Relaxed structures: Fm-3m SrTe(100) on I-4 Cu2ZnSnS4(100)

5 cells of SrTe(100) on 2 of Cu2ZnSnS4(100), with [031] along [001]; the film is strained by +2.2% and +2.0% in the plane and −0.4% along its normal. The learned potential PET-MAD placed the film on the substrate, for up to three pairs of terminations. DFT then relaxed up to 6 Å on each side of the interface, with the rest of the substrate held and the rest of the film rigid, and the same atoms of each slab alone.

The interface (36 Cu, 72 S, 18 Sn, 30 Sr, 30 Te and 18 Zn atoms), relaxed in r2SCAN+rVV10:
204
Lattice="0 10.7689 0 -10.7916 0 0 0 0 57.6" pbc="T T F"
S -8.949 4.797 7.206
S -3.553 4.797 7.206
S -7.422 6.274 7.309
S -2.027 6.274 7.309
Sn -8.668 8.341 8.42
Sn -3.272 8.341 8.42
Zn -5.405 5.524 8.595
Zn -0.009 5.524 8.595
Cu -8.528 3.329 8.795
Cu -3.132 3.329 8.795
Cu -10.445 10.395 9.185
Cu -5.049 10.395 9.185
S -9.293 1.409 9.728
S -3.897 1.409 9.728
S -6.723 4.079 9.881
S -1.327 4.079 9.881
S -6.783 9.297 9.893
S -1.387 9.297 9.893
S -9.54 6.74 10.104
S -4.144 6.74 10.104
Cu -8.086 5.37 11.199
Cu -2.69 5.37 11.199
Zn -8.018 10.751 11.192
Zn -2.622 10.751 11.192
Sn -10.755 2.68 11.283
Sn -5.36 2.68 11.283
Cu -5.447 8.118 11.346
Cu -0.051 8.118 11.346
S -6.726 6.667 12.55
S -1.33 6.667 12.55
S -9.498 9.521 12.561
S -4.102 9.521 12.561
S -6.78 1.289 12.676
S -1.385 1.289 12.676
S -9.333 4.083 12.659
S -3.938 4.083 12.659
Cu -5.396 0 13.956
Cu 0 0 13.956
Cu -8.094 2.692 13.956
Cu -2.698 2.692 13.956
Zn -5.396 5.385 13.956
Zn 0 5.385 13.956
Sn -8.094 8.077 13.956
Sn -2.698 8.077 13.956
S -9.399 1.3 15.226
S -4.003 1.3 15.226
S -6.823 4.085 15.261
S -1.428 4.085 15.261
S -6.666 9.469 15.349
S -1.27 9.469 15.349
S -9.486 6.684 15.383
S -4.091 6.684 15.383
Zn -8.094 0 16.654
Zn -2.698 0 16.654
Sn -5.396 2.692 16.654
Sn 0 2.692 16.654
Cu -8.094 5.385 16.654
Cu -2.698 5.385 16.654
Cu -5.396 8.077 16.654
Cu 0 8.077 16.654
S -6.701 6.684 17.924
S -1.305 6.684 17.924
S -9.364 4.085 18.047
S -3.968 4.085 18.047
S -9.521 9.469 17.959
S -4.125 9.469 17.959
S -6.789 1.3 18.081
S -1.393 1.3 18.081
Cu -5.396 0 19.352
Cu 0 0 19.352
Cu -8.094 2.692 19.352
Cu -2.698 2.692 19.352
Zn -5.396 5.385 19.352
Zn 0 5.385 19.352
Sn -8.094 8.077 19.352
Sn -2.698 8.077 19.352
S -9.399 1.3 20.622
S -4.003 1.3 20.622
S -6.823 4.085 20.657
S -1.428 4.085 20.657
S -6.666 9.469 20.744
S -1.27 9.469 20.744
S -9.486 6.684 20.779
S -4.091 6.684 20.779
Zn -8.094 0 22.05
Zn -2.698 0 22.05
Sn -5.396 2.692 22.05
Sn 0 2.692 22.05
Cu -8.094 5.385 22.05
Cu -2.698 5.385 22.05
Cu -5.396 8.077 22.05
Cu 0 8.077 22.05
S -6.701 6.684 23.32
S -1.305 6.684 23.32
S -9.364 4.085 23.442
S -3.968 4.085 23.442
S -9.521 9.469 23.355
S -4.125 9.469 23.355
S -6.789 1.3 23.477
S -1.393 1.3 23.477
Cu -5.396 0 24.748
Cu 0 0 24.748
Cu -8.094 2.692 24.748
Cu -2.698 2.692 24.748
Zn -5.396 5.385 24.748
Zn 0 5.385 24.748
Sn -8.094 8.077 24.748
Sn -2.698 8.077 24.748
S -9.433 1.341 26.016
S -4.03 1.335 26.006
S -6.82 4.074 26.075
S -1.416 4.069 26.075
S -6.689 9.504 26.144
S -1.302 9.534 26.141
S -9.511 6.709 26.154
S -4.118 6.702 26.168
Zn -8.182 0.012 27.432
Cu -8.127 5.412 27.406
Cu -2.745 5.37 27.434
Cu -10.786 8.145 27.432
Zn -2.758 0.074 27.46
Sn -10.755 2.735 27.508
Sn -5.392 2.69 27.49
Cu -5.404 8.118 27.485
S -1.348 6.735 28.572
S -6.809 6.759 28.66
S -9.471 9.446 28.75
S -4.023 9.442 28.735
S -9.299 4.139 28.904
S -3.993 4.125 28.878
S -6.869 1.325 28.958
S -1.497 1.494 29.025
Cu -5.851 10.257 29.605
Cu -0.456 10.404 29.578
Zn -10.637 5.775 29.947
Cu -7.668 3.128 30.05
Zn -5.318 5.703 29.99
Cu -2.241 3.434 30.081
Sn -2.215 8.457 30.21
Sn -7.661 8.48 30.3
S -3.798 6.836 31.187
S -9.469 7.087 31.379
S -6.668 4.408 31.517
S -0.878 4.276 31.601
Te -5.217 3.606 33.425
Sr -10.648 9.069 33.387
Te -9.515 1.494 33.543
Sr -8.772 4.974 33.456
Sr -6.391 0.399 33.638
Sr -1.885 2.393 33.628
Te -1.298 5.786 33.601
Te -3.154 10.176 33.63
Sr -4.42 7.102 33.853
Te -7.438 8.12 33.927
Sr -9.641 1.554 36.88
Te -2.153 2.674 36.919
Te -8.606 4.812 36.906
Te -10.778 9.063 36.881
Sr -3.174 10.2 36.942
Te -6.398 0.559 36.971
Sr -5.413 3.764 36.984
Sr -1.013 5.841 37.029
Te -4.226 6.93 37.061
Sr -7.534 8.073 37.059
Sr -6.432 0.502 40.284
Te -9.669 1.579 40.284
Sr -2.115 2.656 40.284
Te -5.353 3.733 40.284
Sr -8.59 4.81 40.284
Te -1.036 5.887 40.284
Sr -4.274 6.963 40.284
Te -7.511 8.04 40.284
Sr -10.749 9.117 40.284
Te -3.194 10.194 40.284
Te -6.432 0.502 43.609
Sr -9.669 1.579 43.609
Te -2.115 2.656 43.609
Sr -5.353 3.733 43.609
Te -8.59 4.81 43.609
Sr -1.036 5.887 43.609
Te -4.274 6.963 43.609
Sr -7.511 8.04 43.609
Te -10.749 9.117 43.609
Sr -3.194 10.194 43.609
Sr -6.422 0.504 46.941
Te -9.665 1.579 46.9
Sr -2.105 2.658 46.941
Te -5.348 3.733 46.9
Sr -8.58 4.812 46.941
Te -1.032 5.887 46.9
Sr -4.264 6.966 46.941
Te -7.507 8.04 46.9
Sr -10.739 9.12 46.941
Te -3.19 10.194 46.9
Sr -9.661 1.577 50.138
Sr -5.345 3.731 50.138
Sr -1.028 5.885 50.138
Sr -7.503 8.039 50.138
Sr -3.187 10.193 50.138
Te -6.426 0.501 50.262
Te -2.109 2.655 50.262
Te -8.584 4.809 50.262
Te -4.267 6.962 50.262
Te -10.742 9.116 50.262

The strained slab of Fm-3m SrTe(100) alone (30 Sr and 30 Te atoms), relaxed in r2SCAN+rVV10:
60
Lattice="0 10.7689 0 -10.7916 0 0 0 0 30.24" pbc="T T F"
Te -9.657 1.826 6.806
Te -5.341 3.981 6.806
Te -1.023 6.133 6.806
Te -7.498 8.288 6.805
Te -3.182 10.441 6.805
Sr -6.419 0.747 6.93
Sr -2.103 2.901 6.93
Sr -8.575 5.054 6.929
Sr -4.26 7.208 6.93
Sr -10.735 9.362 6.93
Sr -9.659 1.826 10.125
Sr -5.343 3.98 10.125
Sr -1.026 6.133 10.124
Sr -7.501 8.288 10.125
Sr -3.184 10.441 10.125
Te -6.423 0.75 10.166
Te -2.106 2.904 10.166
Te -8.581 5.058 10.166
Te -4.265 7.212 10.166
Te -10.74 9.365 10.165
Sr -6.427 0.751 13.457
Te -9.664 1.828 13.457
Sr -2.11 2.905 13.457
Te -5.347 3.982 13.457
Sr -8.585 5.059 13.457
Te -1.031 6.136 13.457
Sr -4.268 7.213 13.457
Te -7.506 8.289 13.457
Sr -10.743 9.366 13.457
Te -3.189 10.443 13.457
Te -6.427 0.751 16.783
Sr -9.664 1.828 16.783
Te -2.11 2.905 16.783
Sr -5.347 3.982 16.783
Te -8.585 5.059 16.783
Sr -1.031 6.136 16.783
Te -4.268 7.213 16.783
Sr -7.506 8.289 16.783
Te -10.743 9.366 16.783
Sr -3.189 10.443 16.783
Sr -6.417 0.753 20.114
Te -9.66 1.828 20.073
Sr -2.1 2.907 20.114
Te -5.343 3.982 20.073
Sr -8.575 5.061 20.114
Te -1.026 6.136 20.073
Sr -4.258 7.215 20.114
Te -7.501 8.289 20.073
Sr -10.733 9.369 20.114
Te -3.185 10.443 20.073
Sr -9.656 1.826 23.311
Sr -5.339 3.98 23.311
Sr -1.023 6.134 23.311
Sr -7.498 8.288 23.311
Sr -3.181 10.441 23.311
Te -6.42 0.75 23.435
Te -2.103 2.904 23.435
Te -8.578 5.058 23.435
Te -4.262 7.211 23.435
Te -10.737 9.365 23.435

The interface (36 Cu, 72 S, 18 Sn, 30 Sr, 30 Te and 18 Zn atoms), relaxed in r2SCAN+rVV10:
204
Lattice="0 10.7689 0 -10.7916 0 0 0 0 57.6" pbc="T T F"
S -9.363 9.623 6.725
S -3.967 9.623 6.725
S -6.854 6.584 6.789
S -1.458 6.584 6.789
Sn -8.13 8.156 8.038
Sn -2.735 8.156 8.038
Cu -10.537 10.191 8.431
Cu -5.141 10.191 8.431
Zn -5.644 5.97 8.489
Zn -0.248 5.97 8.489
Cu -8.105 2.675 9.257
Cu -2.709 2.675 9.257
S -9.551 1.166 9.583
S -4.156 1.166 9.583
S -6.653 4.163 9.635
S -1.258 4.163 9.635
S -9.369 6.748 9.733
S -3.973 6.748 9.733
S -6.733 9.38 9.713
S -1.338 9.38 9.713
Cu -8.063 5.372 11.01
Cu -2.667 5.372 11.01
Cu -10.773 8.05 10.994
Cu -5.377 8.05 10.994
Zn -8.083 10.719 11.007
Zn -2.687 10.719 11.007
Sn -10.763 2.676 11.098
Sn -5.367 2.676 11.098
S -6.69 6.687 12.309
S -1.294 6.687 12.309
S -9.53 9.462 12.347
S -4.134 9.462 12.347
S -9.329 4.11 12.444
S -3.933 4.11 12.444
S -6.816 1.28 12.472
S -1.42 1.28 12.472
Cu -5.396 0 13.736
Cu 0 0 13.736
Cu -8.094 2.692 13.736
Cu -2.698 2.692 13.736
Zn -5.396 5.385 13.736
Zn 0 5.385 13.736
Sn -8.094 8.077 13.736
Sn -2.698 8.077 13.736
S -9.399 1.3 15.006
S -4.003 1.3 15.006
S -6.823 4.085 15.041
S -1.428 4.085 15.041
S -6.666 9.469 15.129
S -1.27 9.469 15.129
S -9.486 6.684 15.163
S -4.091 6.684 15.163
Zn -8.094 0 16.434
Zn -2.698 0 16.434
Sn -5.396 2.692 16.434
Sn 0 2.692 16.434
Cu -8.094 5.385 16.434
Cu -2.698 5.385 16.434
Cu -5.396 8.077 16.434
Cu 0 8.077 16.434
S -6.701 6.684 17.704
S -1.305 6.684 17.704
S -9.521 9.469 17.739
S -4.125 9.469 17.739
S -9.364 4.085 17.826
S -3.968 4.085 17.826
S -6.789 1.3 17.861
S -1.393 1.3 17.861
Cu -5.396 0 19.131
Cu 0 0 19.131
Cu -8.094 2.692 19.131
Cu -2.698 2.692 19.131
Zn -5.396 5.385 19.131
Zn 0 5.385 19.131
Sn -8.094 8.077 19.131
Sn -2.698 8.077 19.131
S -9.399 1.3 20.402
S -4.003 1.3 20.402
S -6.823 4.085 20.437
S -1.428 4.085 20.437
S -6.666 9.469 20.524
S -1.27 9.469 20.524
S -9.486 6.684 20.559
S -4.091 6.684 20.559
Zn -8.094 0 21.829
Zn -2.698 0 21.829
Sn -5.396 2.692 21.829
Sn 0 2.692 21.829
Cu -8.094 5.385 21.829
Cu -2.698 5.385 21.829
Cu -5.396 8.077 21.829
Cu 0 8.077 21.829
S -6.701 6.684 23.1
S -1.305 6.684 23.1
S -9.521 9.469 23.135
S -4.125 9.469 23.135
S -9.364 4.085 23.222
S -3.968 4.085 23.222
S -6.789 1.3 23.257
S -1.393 1.3 23.257
Cu -5.396 0 24.527
Cu 0 0 24.527
Cu -8.094 2.692 24.527
Cu -2.698 2.692 24.527
Zn -5.396 5.385 24.527
Zn 0 5.385 24.527
Sn -8.094 8.077 24.527
Sn -2.698 8.077 24.527
S -9.361 1.27 25.8
S -3.952 1.264 25.8
S -6.865 4.121 25.82
S -1.477 4.125 25.826
S -6.631 9.451 25.919
S -1.252 9.453 25.923
S -9.515 6.69 25.956
S -4.117 6.701 25.961
Sn -5.423 2.67 27.131
Sn -0.052 2.656 27.152
Cu -8.159 5.354 27.249
Cu -2.754 5.382 27.254
Cu -0.056 8.025 27.298
Cu -5.407 8.068 27.322
Zn -8.071 10.714 27.256
Zn -2.675 10.717 27.278
S -6.837 6.738 28.513
S -9.408 9.327 28.507
S -4.118 4.124 28.628
S -9.566 4.153 28.624
S -1.488 6.769 28.572
S -4.001 9.374 28.589
S -6.638 1.209 28.676
S -1.228 1.161 28.734
Cu -8.093 2.7 29.056
Cu -2.67 2.664 29.131
Zn -5.151 5.9 29.697
Zn -10.644 5.896 29.779
Cu -5.602 10.241 29.756
Cu -0.13 10.257 29.774
Sn -8.063 8.115 30.229
Sn -2.622 8.212 30.341
S -9.344 6.485 31.441
S -6.968 9.848 31.377
S -4.165 6.746 31.455
S -1.127 9.588 31.578
Te -0.802 4.266 34.005
Te -5.149 2.107 34.059
Te -9.5 0.01 34.188
Sr -1.931 0.976 34.229
Sr -10.568 7.565 34.186
Sr -8.367 3.213 34.31
Sr -4.031 5.341 34.285
Te -7.233 6.401 34.276
Sr -6.222 9.615 34.311
Te -3.035 8.562 34.398
Te -1.916 1.061 37.527
Sr -5.142 2.112 37.489
Te -8.384 3.189 37.549
Sr -0.822 4.278 37.474
Te -10.535 7.492 37.519
Sr -9.485 10.726 37.523
Te -4.049 5.322 37.56
Sr -7.295 6.431 37.55
Sr -2.986 8.575 37.601
Te -6.243 9.672 37.577
Sr -1.909 1.04 40.857
Te -5.146 2.117 40.857
Sr -8.384 3.194 40.857
Te -0.83 4.271 40.857
Sr -4.067 5.347 40.857
Te -7.305 6.424 40.857
Sr -10.542 7.501 40.857
Te -2.988 8.578 40.857
Sr -6.226 9.655 40.857
Te -9.463 10.732 40.857
Te -1.909 1.04 44.182
Sr -5.146 2.117 44.182
Te -8.384 3.194 44.182
Sr -0.83 4.271 44.182
Te -4.067 5.347 44.182
Sr -7.305 6.424 44.182
Te -10.542 7.501 44.182
Sr -2.988 8.578 44.182
Te -6.226 9.655 44.182
Sr -9.463 10.732 44.182
Sr -1.899 1.042 47.513
Te -5.142 2.117 47.473
Sr -8.374 3.196 47.513
Te -0.825 4.271 47.473
Sr -4.057 5.35 47.513
Te -7.3 6.424 47.473
Sr -10.532 7.504 47.513
Te -2.984 8.578 47.473
Sr -6.216 9.657 47.513
Te -9.459 10.732 47.473
Sr -5.138 2.115 50.71
Sr -0.822 4.269 50.71
Sr -7.297 6.423 50.71
Sr -2.98 8.576 50.71
Sr -9.455 10.73 50.71
Te -1.902 1.039 50.834
Te -8.377 3.193 50.834
Te -4.061 5.346 50.834
Te -10.536 7.5 50.834
Te -6.219 9.654 50.834
